Relaxed surfaces of Y3Sc2Ga3O12 (Ia-3d)

Miller indices refer to the conventional cell with roughly a = 12.5 Å. A slab's termination, or an adsorbate's site, needn't be the most stable one. Unless it was free, the lattice is the bulk crystal's, which may come from another functional.

A (210) slab (48 Ga, 192 O, 32 Sc and 48 Y atoms), relaxed in PBEsol with the first 120 atoms held:
320
Lattice="12.4353 0 0 0 27.8062 0 0 0 26.4472" pbc="T T F"
O 5.481 6.112 11.343
O 8.589 7.861 11.273
O 7.407 10.369 11.318
O 0.737 20.015 11.343
O 10.063 21.764 11.273
O 11.246 24.273 11.318
O 12.091 4.174 11.696
O 0.737 6.727 11.651
O 6.562 18.077 11.696
O 5.481 20.631 11.651
Y 1.554 2.781 11.824
Ga 4.663 2.781 11.824
Y 7.772 2.781 11.824
Ga 10.881 2.781 11.824
Y 3.109 6.256 11.824
Ga 9.326 6.256 11.824
Sc 3.109 9.732 11.824
Sc 9.326 9.732 11.824
Y 3.109 13.208 11.824
Ga 9.326 13.208 11.824
Ga 1.554 16.684 11.824
Y 4.663 16.684 11.824
Ga 7.772 16.684 11.824
Y 10.881 16.684 11.824
Y 3.109 20.159 11.824
Ga 9.326 20.159 11.824
Sc 3.109 23.635 11.824
Sc 9.326 23.635 11.824
Y 3.109 27.111 11.824
Ga 9.326 27.111 11.824
O 12.091 1.387 11.951
O 5.481 12.737 11.997
O 6.562 15.291 11.951
O 0.737 26.64 11.997
O 11.246 9.095 12.329
O 0.737 13.352 12.304
O 7.407 22.998 12.329
O 5.481 27.255 12.304
O 10.063 11.603 12.375
O 8.589 25.506 12.375
Y 0 11.122 12.519
Ga 6.218 11.122 12.519
Ga 0 25.026 12.519
Y 6.218 25.026 12.519
O 3.453 1.59 12.558
O 8.137 5.056 12.577
O 5.029 9.71 12.637
O 2.765 15.493 12.558
O 10.516 18.959 12.577
O 1.189 23.613 12.637
O 5.874 3.515 13.015
O 2.372 11.295 12.99
O 0.344 17.418 13.015
O 3.846 25.198 12.99
O 9.67 2.908 13.217
O 1.92 4.748 13.192
Sc 0 5.561 13.214
Sc 6.218 5.561 13.214
O 10.516 6.374 13.236
O 2.765 8.214 13.211
O 8.982 16.811 13.217
O 4.298 18.651 13.192
Sc 0 19.464 13.214
Sc 6.218 19.464 13.214
O 8.137 20.277 13.236
O 3.453 22.118 13.211
O 6.562 7.608 13.413
O 8.589 13.73 13.438
O 12.091 21.511 13.413
O 10.063 27.633 13.438
O 7.407 1.412 13.791
O 11.246 15.315 13.791
Y 0 0 13.909
Ga 6.218 0 13.909
O 4.298 6.067 13.851
O 8.982 9.533 13.87
Ga 0 13.903 13.909
Y 6.218 13.903 13.909
O 1.92 19.97 13.851
O 9.67 23.436 13.87
O 1.189 2.028 14.099
O 6.955 11.673 14.124
O 3.846 13.422 14.054
O 5.029 15.931 14.099
O 11.698 25.576 14.124
O 2.372 27.326 14.054
O 11.698 12.289 14.431
O 6.955 26.192 14.431
O 0.344 9.735 14.477
O 5.874 23.638 14.477
Sc 3.109 1.39 14.604
Sc 9.326 1.39 14.604
Ga 3.109 4.866 14.604
Y 9.326 4.866 14.604
Ga 1.554 8.342 14.604
Y 4.663 8.342 14.604
Ga 7.772 8.342 14.604
Y 10.881 8.342 14.604
Ga 3.109 11.818 14.604
Y 9.326 11.818 14.604
Sc 3.109 15.293 14.604
Sc 9.326 15.293 14.604
Ga 3.109 18.769 14.604
Y 9.326 18.769 14.604
Y 1.554 22.245 14.604
Ga 4.663 22.245 14.604
Y 7.772 22.245 14.604
Ga 10.881 22.245 14.604
Ga 3.109 25.721 14.604
Y 9.326 25.721 14.604
O 0.344 6.949 14.732
O 5.874 20.852 14.732
O 11.698 4.395 14.777
O 6.955 18.298 14.777
O 5.029 0.753 15.11
O 6.955 5.01 15.085
O 1.189 14.656 15.11
O 11.698 18.913 15.085
O 3.846 3.261 15.155
O 2.372 17.164 15.155
O 12.212 10.68 7.888
O 6.441 24.583 7.888
O 8.471 2.584 7.963
O 10.182 16.487 7.963
O 3.325 12.47 8.068
O 2.892 26.373 8.068
O 11.243 4.292 8.309
O 2.674 9.399 8.278
O 7.41 18.195 8.309
O 3.544 23.302 8.278
O 3.796 2.028 8.432
O 9.467 12.338 8.359
O 2.421 15.931 8.432
O 9.186 26.241 8.359
Y 6.298 2.528 8.551
Y 12.355 16.431 8.551
O 6.964 0.507 8.675
Ga 12.166 2.786 8.658
O 5.059 4.564 8.652
O 11.689 14.41 8.675
Ga 6.487 16.69 8.658
O 1.159 18.467 8.652
O 11.515 1.179 8.781
O 7.138 15.082 8.781
Ga 3.15 0.289 8.885
Y 9.155 0.603 8.942
Ga 10.848 11.222 8.875
Ga 3.068 14.192 8.885
Y 9.498 14.506 8.942
Ga 7.805 25.125 8.875
Sc 3.243 3.88 9.027
Sc 9.287 3.966 9.043
Y 1.512 11.141 8.993
Ga 4.564 11.311 9.004
O 5.964 12.534 8.967
Sc 2.975 17.783 9.027
Sc 9.366 17.869 9.043
Y 4.705 25.044 8.993
Ga 1.654 25.214 9.004
O 0.254 26.437 8.967
Ga 2.797 7.884 9.112
Ga 3.421 21.787 9.112
O 7.185 7.046 9.169
O 5.807 9.882 9.168
O 11.468 20.949 9.169
O 0.41 23.785 9.168
O 2.268 6.138 9.338
Y 9.363 7.715 9.251
Y 7.698 11.308 9.273
O 3.949 20.041 9.338
Y 9.29 21.618 9.251
Y 10.955 25.211 9.273
O 1.198 3.518 9.466
O 11.614 7.658 9.527
O 5.019 17.421 9.466
O 7.039 21.561 9.527
Ga 6.25 5.538 9.704
O 9.556 9.86 9.653
Ga 12.403 19.441 9.704
O 9.097 23.764 9.653
Y 12.374 5.592 9.791
Y 6.279 19.495 9.791
O 7.423 4.103 9.923
O 11.23 18.006 9.923
O 1.803 13.372 9.959
O 4.415 27.275 9.959
O 9.953 5.714 10.167
O 8.7 19.617 10.167
Sc 0.034 0.025 10.324
O 1.957 0.768 10.336
Sc 6.184 13.928 10.324
O 4.261 14.671 10.336
O 9.699 2.669 10.449
O 11.921 11.798 10.373
Sc 12.353 13.801 10.438
O 8.954 16.572 10.449
O 6.732 25.701 10.373
Sc 6.3 27.704 10.438
O 8.088 13.129 10.502
O 10.565 27.032 10.502
O 3.496 11.259 10.553
O 2.722 25.163 10.553
O 5.896 2.026 10.709
O 3.796 8.086 10.676
O 0.322 15.929 10.709
O 2.422 21.989 10.676
Y 6.116 8.432 10.787
Y 0.101 22.335 10.787
O 3.415 3.945 11.049
Ga 12.387 8.355 11.037
O 1.195 9.694 10.989
O 2.802 17.848 11.049
Ga 6.266 22.258 11.037
O 5.023 23.597 10.989
O 8.203 0.568 11.117
O 10.45 14.471 11.117
Y 6.289 2.779 15.218
Y 12.364 16.682 15.218
Ga 12.434 2.773 15.318
Ga 6.219 16.676 15.318
O 11.25 1.39 15.443
O 9.015 7.167 15.411
O 4.261 10.581 15.386
O 7.403 15.294 15.443
O 9.638 21.07 15.411
O 1.956 24.484 15.386
O 8.647 3.029 15.794
O 6.614 9.086 15.822
O 10.006 16.932 15.794
O 12.039 22.989 15.822
O 9.693 13.764 15.914
O 8.96 27.667 15.914
O 2.704 8.46 16.023
Sc 6.166 11.151 16.011
O 1.937 11.935 16.007
O 3.514 22.363 16.023
Sc 0.051 25.054 16.011
O 4.281 25.838 16.007
O 10.529 10.281 16.08
Sc 0.05 11.188 16.071
O 8.124 24.184 16.08
Sc 6.167 25.091 16.071
O 5.865 13.165 16.203
O 0.352 27.068 16.203
O 2.428 5.316 16.311
O 3.79 19.219 16.311
O 4.989 6.983 16.529
O 1.229 20.886 16.529
O 2.646 1.188 16.611
Y 0.044 5.634 16.571
O 3.572 15.091 16.611
Y 6.174 19.537 16.571
Ga 6.24 5.624 16.677
O 8.135 11.602 16.674
Ga 12.413 19.527 16.677
O 10.518 25.505 16.674
O 11.253 7.634 16.976
O 7.4 21.537 16.976
O 0.664 3.385 17.103
O 10.143 5.119 17.101
O 5.554 17.288 17.103
O 8.51 19.023 17.101
O 6.673 1.429 17.206
Y 3.193 3.232 17.245
O 11.98 15.332 17.206
Y 3.025 17.135 17.245
Y 4.635 0.003 17.285
O 5.389 4.067 17.251
Ga 9.151 10.242 17.26
Y 1.583 13.906 17.285
Y 7.89 13.874 17.333
O 0.829 17.97 17.251
Ga 9.502 24.145 17.26
Y 10.763 27.777 17.333
Sc 9.228 6.979 17.387
Sc 3.113 7.122 17.378
O 12.221 12.65 17.431
Ga 10.822 13.817 17.447
Sc 9.425 20.882 17.387
Sc 3.105 21.025 17.378
O 6.432 26.553 17.431
Ga 7.831 27.72 17.447
Ga 9.202 3.502 17.537
Y 3.288 10.512 17.494
Ga 4.644 13.754 17.453
Ga 9.451 17.405 17.537
Y 2.93 24.415 17.494
Ga 1.574 27.657 17.453
O 0.905 10.013 17.689
O 5.312 23.916 17.689
O 7.349 6.525 17.813
Ga 0.283 8.391 17.767
O 5.498 10.575 17.798
O 11.304 20.428 17.813
Ga 5.934 22.294 17.767
O 0.72 24.478 17.798
Y 6.099 8.518 17.93
Y 0.119 22.421 17.93
O 10.505 2.268 18.063
O 1.159 6.85 18.14
O 3.33 12.709 18.138
O 8.148 16.171 18.063
O 5.058 20.753 18.14
O 2.888 26.612 18.138
O 8.592 8.837 18.166
O 10.061 22.741 18.166
O 0.296 0.702 18.537
Sc 6.215 2.773 18.539
O 3.933 8.493 18.49
O 5.921 14.605 18.537
Sc 0.003 16.676 18.539
O 2.285 22.396 18.49
O 4.338 1.999 18.609
Sc 12.23 2.498 18.642
O 9.511 13.608 18.646
O 1.88 15.902 18.609
Sc 6.423 16.401 18.642
O 9.142 27.511 18.646
O 7.944 3.612 18.806
O 10.709 17.515 18.806

A (310) slab (36 Ga, 144 O, 24 Sc and 36 Y atoms), relaxed in PBEsol with the first 102 atoms held:
240
Lattice="12.4353 0 0 -6.2176 19.6619 0 0 0 28.4086" pbc="T T F"
O 7.407 0.559 11.925
O 6.562 5.521 11.856
Y 3.109 3.441 12.024
Ga 9.326 3.441 12.024
O -1.92 9.241 11.956
Y 0 18.187 12.024
Ga 6.218 18.187 12.024
O 3.453 12.457 12.138
O 2.372 17.732 12.235
O 5.481 2.999 12.262
O 2.765 5.806 12.428
O 8.137 10.639 12.423
O -0.344 11.885 12.424
Sc 3.109 0 12.516
Sc 9.326 0 12.516
O 0.737 3.652 12.48
Sc 0 9.831 12.516
Sc 6.218 9.831 12.516
O 0.344 7.777 12.608
O 4.298 9.023 12.609
O -2.765 13.855 12.604
O -0.737 16.01 12.552
O 10.063 1.93 12.797
O 6.955 16.663 12.77
O 8.982 7.205 12.894
Y 0 1.475 13.007
Ga 6.218 1.475 13.007
Y -3.109 16.221 13.007
Ga 3.109 16.221 13.007
O 1.92 10.421 13.075
O 5.029 19.103 13.106
O 5.874 14.141 13.176
O 5.029 0.093 13.324
O 2.372 1.712 13.449
O 8.589 4.186 13.549
Ga -1.554 12.78 13.499
Y 1.554 12.78 13.499
Ga 4.663 12.78 13.499
Y 7.772 12.78 13.499
O -1.189 5.805 13.674
O 5.874 11.419 13.822
O 5.029 6.458 13.892
O 1.92 15.139 13.923
Ga 0 4.424 13.99
Y 6.218 4.424 13.99
Ga 3.109 9.339 13.99
Y 9.326 9.339 13.99
O -3.453 18.356 14.104
O 3.846 3.969 14.201
O 6.955 8.898 14.228
O -0.737 9.55 14.446
O -2.765 11.705 14.394
O 4.298 16.537 14.389
O 0.344 17.784 14.39
O 6.955 2.247 14.518
Sc 3.109 5.899 14.482
Sc 9.326 5.899 14.482
Sc 0 15.73 14.482
Sc 6.218 15.73 14.482
O 8.982 0.092 14.57
O -0.344 13.675 14.574
O -4.298 14.922 14.575
O -0.737 2.9 14.736
O 2.372 7.829 14.763
O 3.453 13.103 14.86
Ga 3.109 2.458 14.974
Y 9.326 2.458 14.974
Y 0 7.373 14.974
Ga 6.218 7.373 14.974
O -1.92 16.32 15.041
O 0.344 0.378 15.142
O 1.189 5.339 15.072
O 7.407 5.992 15.29
O -2.372 7.611 15.415
O 3.846 10.085 15.515
Ga -4.663 18.679 15.465
Y -1.554 18.679 15.465
Ga 1.554 18.679 15.465
Y 4.663 18.679 15.465
O 1.189 11.704 15.64
O 6.562 17.318 15.788
O 4.298 1.376 15.889
O 7.407 12.357 15.858
Ga 0 10.323 15.957
Y 6.218 10.323 15.957
Ga -3.109 15.238 15.957
Y 3.109 15.238 15.957
O 9.67 4.592 16.07
O 8.589 9.867 16.167
O 5.481 14.796 16.194
Sc 0 1.966 16.448
Sc 6.218 1.966 16.448
O 1.92 2.774 16.355
O 5.874 4.02 16.356
Sc -3.109 11.797 16.448
Sc 3.109 11.797 16.448
O 0.737 15.449 16.412
O 2.765 17.604 16.36
O 10.516 1.158 16.541
O 3.453 5.991 16.536
O 5.481 8.145 16.484
O 0.344 19.574 16.54
O 10.193 6.036 7.729
O 7.414 7.851 7.855
O 1.178 8.135 8.099
O 2.402 5.579 8.272
Y -0.019 6.087 8.319
Y -3.08 11.151 8.338
O 3.32 2.13 8.43
Ga 6.568 6.35 8.404
O -0.907 10.769 8.385
O 12.247 0.32 8.521
Sc 9.37 7.539 8.6
Sc 3.044 7.58 8.644
O 7.201 11.526 8.563
O 9.465 1.999 8.699
O -0.718 4.099 8.724
O 7.199 4.754 8.706
O 3.993 9.428 8.904
Ga 3.069 3.956 8.963
Y 9.513 4.218 8.968
Ga 0.001 9.242 8.986
O 5.087 7.07 9.146
O -3.282 18.978 9.054
Y 6.139 9.299 9.155
O 5.922 2.277 9.326
Ga 10.865 1.015 9.39
O -1.204 7.881 9.402
Y 1.531 1.041 9.531
Ga 4.536 1.013 9.532
O 8.808 9.484 9.456
O 2.219 12.058 9.693
Y 7.661 1.123 9.775
O 5.055 13.711 9.825
Ga 6.301 12.341 9.956
O -1.098 14.186 10.029
O -0.398 19.34 10.017
Y 0.072 12.172 10.123
Ga -3.168 17.589 10.098
O 1.796 3.306 10.162
O 8.926 6.547 10.209
Y 3.179 17.316 10.24
O -2.569 11.932 10.254
O 1.083 16.597 10.262
Sc 6.189 3.881 10.422
O 4.26 4.614 10.36
O 3.351 19.467 10.375
O 0.291 5.93 10.531
O -3.738 15.875 10.536
Sc -0.086 3.804 10.571
O 2.75 7.835 10.608
O 0.696 10.007 10.569
Sc 3.116 13.558 10.57
Sc -3.004 13.931 10.639
O 5.397 17.283 10.617
O 8.095 3.115 10.725
Y 3.092 10.238 10.733
O -0.509 1.807 10.799
O 5.56 10.829 10.782
Ga 0.105 15.246 10.99
O 3.48 1.329 11.068
O 10.447 4.561 11.119
Ga -3.11 10.29 11.053
O 7.477 13.343 11.084
Y 6.045 15.23 11.118
O 6.559 8.265 11.181
O 1.221 13.826 11.438
Y -1.571 6.831 11.516
Ga 1.519 6.824 11.541
Y 4.648 6.781 11.503
O 3.745 15.417 11.466
Ga 7.747 6.873 11.574
O -2.354 17.885 11.712
O -4.995 19.489 11.692
O 0.768 8.8 16.706
O -2.333 13.723 16.704
O -3.495 18.993 16.836
Y 3.137 8.25 16.868
Y 0.041 13.276 16.857
O 8.144 2.51 17.038
Ga 9.321 8.32 16.98
O -1.155 11.33 17.031
Ga 6.23 13.277 16.958
Y 1.545 4.765 17.279
O -0.34 6.265 17.305
O 5.051 11.893 17.27
Y 7.839 4.994 17.437
O 2.427 13.568 17.394
Ga 4.65 4.834 17.515
O -0.268 3.581 17.622
Ga 10.815 4.821 17.572
O -3.81 15.908 17.58
O -1.244 17.593 17.565
O 8.075 7.259 17.747
Ga 9.202 1.311 17.814
Y 6.257 16.281 17.792
Ga 0.021 16.293 17.891
O 5.023 18.305 17.887
Y 3.309 1.61 18.001
O 2.755 10.468 18.011
O -1.841 8.861 18.161
O 0.903 1.077 18.253
O 5.503 1.649 18.306
O 3.333 3.828 18.327
Sc 6.26 7.733 18.308
Sc -0.083 7.978 18.339
O 6.589 9.881 18.394
O -3.614 11.962 18.419
O 3.908 15.817 18.396
Sc 3 17.728 18.37
Sc -3.113 17.878 18.385
O 5.9 5.801 18.455
O 6.787 14.132 18.65
Ga -5.948 19.165 18.596
O -0.799 14.81 18.658
Y -0.134 19.329 18.739
O 9.49 4.755 18.772
O 1.908 7.342 18.815
Y -3.021 14.014 18.795
O 8.645 -0.001 18.863
O 1.138 17.332 18.888
O 4.47 8.462 19.126
O 0.491 12.218 19.111
Ga 2.943 14.293 19.057
Y 4.689 10.752 19.247
O -5.074 17.688 19.175
O -2.285 19.364 19.301
Ga 1.519 10.73 19.397
Y -1.648 10.753 19.371
Ga 7.812 10.742 19.499
O 0.199 9.517 19.717
O 4.154 13.023 19.774
Ga 2.828 8.41 19.894
Sc -0.032 13.777 20.18
Sc 5.885 13.491 20.283
O 1.731 14.598 20.339
O 6.441 11.724 20.408
O -1.897 13.078 20.353
O 9.126 10.081 20.461
O 2.837 10.08 20.641

A (110) slab (24 Ga, 96 O, 16 Sc and 24 Y atoms), relaxed in PBEsol with the first 82 atoms held:
160
Lattice="10.7693 0 0 -3.5898 10.1534 0 0 0 32.8862" pbc="T T F"
O 4.925 5.035 12.047
O 7.639 5.118 12.047
O 10.285 0.764 12.324
O 2.279 9.39 12.324
Y 8.077 0 12.644
Ga -0.897 2.538 12.644
Y 0.897 5.077 12.644
Ga 2.692 7.615 12.644
O 8.061 2.336 12.964
O 4.503 7.817 12.964
O 2.279 1.293 13.242
O -0.484 8.86 13.242
Y 4.487 0.635 13.743
O 5.447 2.861 13.728
Ga 4.487 4.442 13.743
Ga 8.077 5.711 13.743
O 7.117 7.293 13.728
Y -2.692 9.519 13.743
O 0.062 3.342 14.006
O 1.732 6.811 14.006
O 2.676 4.266 14.078
O -0.881 5.887 14.078
O 6.695 0.53 14.565
O 5.869 9.624 14.565
Sc 1.795 2.538 14.842
Sc 7.18 2.538 14.842
Sc 0 7.615 14.842
Sc 5.385 7.615 14.842
O 7.664 4.547 15.12
O 4.9 5.606 15.12
O 0.913 0.81 15.607
O 0.881 9.343 15.607
O 3.527 1.735 15.679
O -1.732 8.419 15.679
Ga 9.872 0.635 15.942
Y -0.897 4.442 15.942
Y 2.692 5.711 15.942
Ga 2.692 9.519 15.942
O 8.912 2.216 15.957
O 3.652 7.937 15.957
O 1.311 3.783 16.443
O 0.484 6.37 16.443
O 6.298 2.74 16.721
O 6.266 7.413 16.721
Y 2.692 0 17.041
Ga 4.487 2.538 17.041
Y 6.282 5.077 17.041
Ga -2.692 7.615 17.041
O 4.074 4.313 17.36
O 8.49 5.84 17.36
O 9.434 0.042 17.638
O 3.13 10.112 17.638
Y 8.077 1.904 18.14
Ga 0.897 3.173 18.14
O -0.913 3.551 18.125
O 2.708 6.603 18.125
Ga 0.897 6.98 18.14
Y 4.487 8.25 18.14
O 4.049 1.365 18.403
O -2.255 8.788 18.403
O 1.335 1.407 18.475
O 0.46 8.746 18.475
O 7.242 3.951 18.961
O 5.322 6.203 18.961
Sc 0 0 19.239
Sc 5.385 0 19.239
Sc -1.795 5.077 19.239
Sc 3.59 5.077 19.239
O 1.857 3.951 19.517
O -0.062 6.203 19.517
O 6.72 1.407 20.003
O 5.844 8.746 20.003
O 9.434 1.365 20.075
O 3.13 8.788 20.075
Y 2.692 1.904 20.338
Ga 6.282 3.173 20.338
Ga 6.282 6.98 20.338
Y -0.897 8.25 20.338
O 4.471 3.551 20.353
O 8.093 6.603 20.353
O 4.049 0.042 20.84
O -2.255 10.112 20.84
O 6.045 7.432 7.745
O 2.433 2.218 7.914
O -1.053 7.847 7.967
Ga 7.884 7.803 8.308
Y -0.913 10.047 8.536
O 4.802 0.818 8.595
Ga 4.054 2.444 8.595
Y 6.19 5.347 8.566
O -3.041 9.577 8.586
O -0.483 4.98 8.899
O 2.175 5.163 8.907
Ga 4.719 8.136 9.086
O 2.956 8.593 9.115
O 9.983 1.707 9.243
Y 0.726 6.779 9.202
Y 0.912 3.326 9.278
O 4.851 3.811 9.4
Ga 8.34 2.107 9.637
O 7.554 3.738 9.579
O 7.644 6.488 9.661
O 4.897 6.426 9.863
O 0.208 8.958 10.173
Sc 1.999 10 10.237
O 1.802 1.057 10.26
Sc -0.007 0.068 10.386
Sc -1.741 5.11 10.412
Sc 3.421 5.142 10.428
O 5.512 9 10.566
O 7.202 1.161 10.677
O 2.225 3.642 11.21
O -0.464 6.496 11.199
O -0.509 3.707 11.297
O 2.193 6.459 11.317
O 4.57 1.557 11.5
Ga -0.862 8.267 11.534
O -2.679 8.664 11.545
Ga 2.743 1.904 11.571
Y 6.242 3.18 11.603
Y 6.287 7.024 11.6
O -1.25 4.353 21.116
O 3.054 5.831 21.114
Y 8.07 0.021 21.431
Ga 9.845 2.578 21.382
Y 0.917 5.087 21.395
Ga 2.745 7.604 21.423
O 0.882 2.77 21.812
O 0.928 7.412 21.827
O 5.843 6.271 21.974
O 6.735 3.721 22.05
Ga 4.473 0.672 22.533
O 3.409 2.167 22.47
O -1.617 8.033 22.484
Y 8.028 5.663 22.633
Ga -2.717 9.507 22.565
O 6.308 0.747 22.745
Y 4.575 4.299 22.697
O 8.91 1.793 22.751
O 3.698 8.37 22.833
O 6.208 9.369 22.941
O 2.195 4.513 23.474
O -0.395 5.668 23.483
Sc 1.771 2.477 23.584
Sc 5.614 7.418 23.572
Sc 0.018 7.705 23.583
Sc 7.003 2.507 23.79
O 1.184 0.591 23.887
O 0.587 9.625 23.899
O 5.257 3.034 24.232
O 7.312 6.93 24.161
O 8.206 4.084 24.356
Ga 2.638 6.002 24.394
O 4.402 5.988 24.359
Y 9.795 0.904 24.478
Ga -0.813 4.215 24.459
Y 2.691 9.446 24.451
O 0.164 2.817 24.932
O 1.674 7.395 24.903
O 7.756 0.712 25.085

A (110) slab (24 Ga, 96 O, 16 Sc and 24 Y atoms), relaxed in PBEsol with the first 92 atoms held:
160
Lattice="10.7693 0 0 -3.5898 10.1534 0 0 0 33.6505" pbc="T T F"
O 6.695 3.783 12.047
O 5.869 6.37 12.047
Ga 4.487 0.635 12.548
O 3.527 2.216 12.533
Y 4.487 4.442 12.548
Y 8.077 5.711 12.548
O -1.732 7.937 12.533
Ga -2.692 9.519 12.548
O 8.912 1.735 12.811
O 3.652 8.419 12.811
O 6.298 0.81 12.883
O 6.266 9.343 12.883
O 2.279 4.547 13.369
O -0.484 5.606 13.369
Sc 1.795 2.538 13.647
Sc 7.18 2.538 13.647
Sc 0 7.615 13.647
Sc 5.385 7.615 13.647
O 1.311 0.53 13.925
O 0.484 9.624 13.925
O 8.061 4.266 14.412
O 4.503 5.887 14.412
O 5.447 3.342 14.484
O 7.117 6.811 14.484
Y 9.872 0.635 14.746
Ga -0.897 4.442 14.746
Ga 2.692 5.711 14.746
Y 2.692 9.519 14.746
O 0.062 2.861 14.761
O 1.732 7.293 14.761
O 7.664 1.293 15.248
O 4.9 8.86 15.248
O 2.676 2.336 15.526
O -0.881 7.817 15.526
Y 2.692 0 15.846
Ga 4.487 2.538 15.846
Y 6.282 5.077 15.846
Ga -2.692 7.615 15.846
O 4.9 0.764 16.165
O -3.106 9.39 16.165
O -0.46 5.035 16.443
O 2.255 5.118 16.443
O 9.888 1.526 16.93
Ga 8.077 1.904 16.945
Y 0.897 3.173 16.945
Y 0.897 6.98 16.945
Ga 4.487 8.25 16.945
O 2.676 8.627 16.93
O 4.925 3.711 17.207
O 7.639 6.442 17.207
O 7.639 3.67 17.279
O 4.925 6.484 17.279
O 1.732 1.126 17.766
O 0.062 9.027 17.766
Sc 0 0 18.044
Sc 5.385 0 18.044
Sc -1.795 5.077 18.044
Sc 3.59 5.077 18.044
O 7.117 1.126 18.322
O 5.447 9.027 18.322
O 2.255 3.67 18.808
O -0.46 6.484 18.808
O -0.46 3.711 18.88
O 2.255 6.442 18.88
Ga 2.692 1.904 19.143
Y 6.282 3.173 19.143
Y 6.282 6.98 19.143
Ga -0.897 8.25 19.143
O 4.503 1.526 19.158
O -2.708 8.627 19.158
O 4.925 5.035 19.644
O 7.639 5.118 19.644
O 10.285 0.764 19.922
O 2.279 9.39 19.922
Y 8.077 0 20.242
Ga -0.897 2.538 20.242
Y 0.897 5.077 20.242
Ga 2.692 7.615 20.242
O 8.061 2.336 20.562
O 4.503 7.817 20.562
O 2.279 1.293 20.84
O -0.484 8.86 20.84
Y 4.487 0.635 21.341
O 5.447 2.861 21.326
Ga 4.487 4.442 21.341
Ga 8.077 5.711 21.341
O 7.117 7.293 21.326
Y -2.692 9.519 21.341
O 0.062 3.342 21.604
O 1.732 6.811 21.604
O 2.676 4.266 21.676
O -0.881 5.887 21.676
O 6.728 0.023 7.763
O 5.836 10.13 7.763
O -1.02 3.467 8.098
O 2.815 6.687 8.098
Ga 0.804 3.348 8.16
Ga 0.991 6.806 8.16
Y 8.114 1.723 8.284
Y 4.45 8.431 8.284
O 1.307 1.587 8.61
O 0.487 8.567 8.61
O 7.305 3.776 8.981
O 5.259 6.378 8.981
Sc -0.061 0.172 9.221
Sc 1.856 9.982 9.221
Sc 8.934 4.917 9.289
Sc 3.63 5.237 9.289
O 1.895 4.056 9.543
O -0.1 6.097 9.543
O 6.689 1.346 10.073
O 9.414 1.389 10.125
O 3.15 8.764 10.125
O 5.875 8.808 10.073
O 4.453 3.512 10.215
O 8.111 6.641 10.215
Ga 6.27 3.134 10.348
Ga 6.294 7.02 10.348
Y 2.568 1.962 10.421
Y -0.773 8.191 10.421
O 4.042 0.148 10.772
O -2.247 10.006 10.772
O -1.335 4.308 11.135
O 3.13 5.845 11.135
Y 8.077 0 11.521
Ga 9.852 2.552 11.492
Y 0.897 5.077 11.456
Ga 2.713 7.601 11.492
O 0.898 2.738 11.746
O 0.897 7.415 11.746
O 6.719 0.458 22.207
O 5.846 9.696 22.207
Sc 1.805 2.609 22.513
Sc -0.01 7.544 22.513
Sc 7.157 2.526 22.581
O 7.633 4.505 22.636
O 4.931 5.648 22.636
Sc 5.407 7.628 22.581
O 3.554 1.784 23.177
O -1.759 8.37 23.177
O 0.921 0.812 23.269
Ga 9.896 0.93 23.295
Ga 2.668 9.224 23.295
O 0.874 9.341 23.269
Y -0.798 4.548 23.639
Y 2.593 5.606 23.639
O 8.955 2.339 23.688
O 3.609 7.814 23.688
O 1.267 3.815 23.985
O 0.528 6.339 23.985
O 6.15 2.841 24.249
O 6.414 7.312 24.249
Y 6.282 5.077 24.381
Y 2.692 0 24.575
Ga 4.355 2.67 24.701
Ga -2.56 7.484 24.701
O 4.094 4.497 24.903
O 8.47 5.656 24.903
O 3.794 1.348 25.794
O -1.999 8.805 25.794
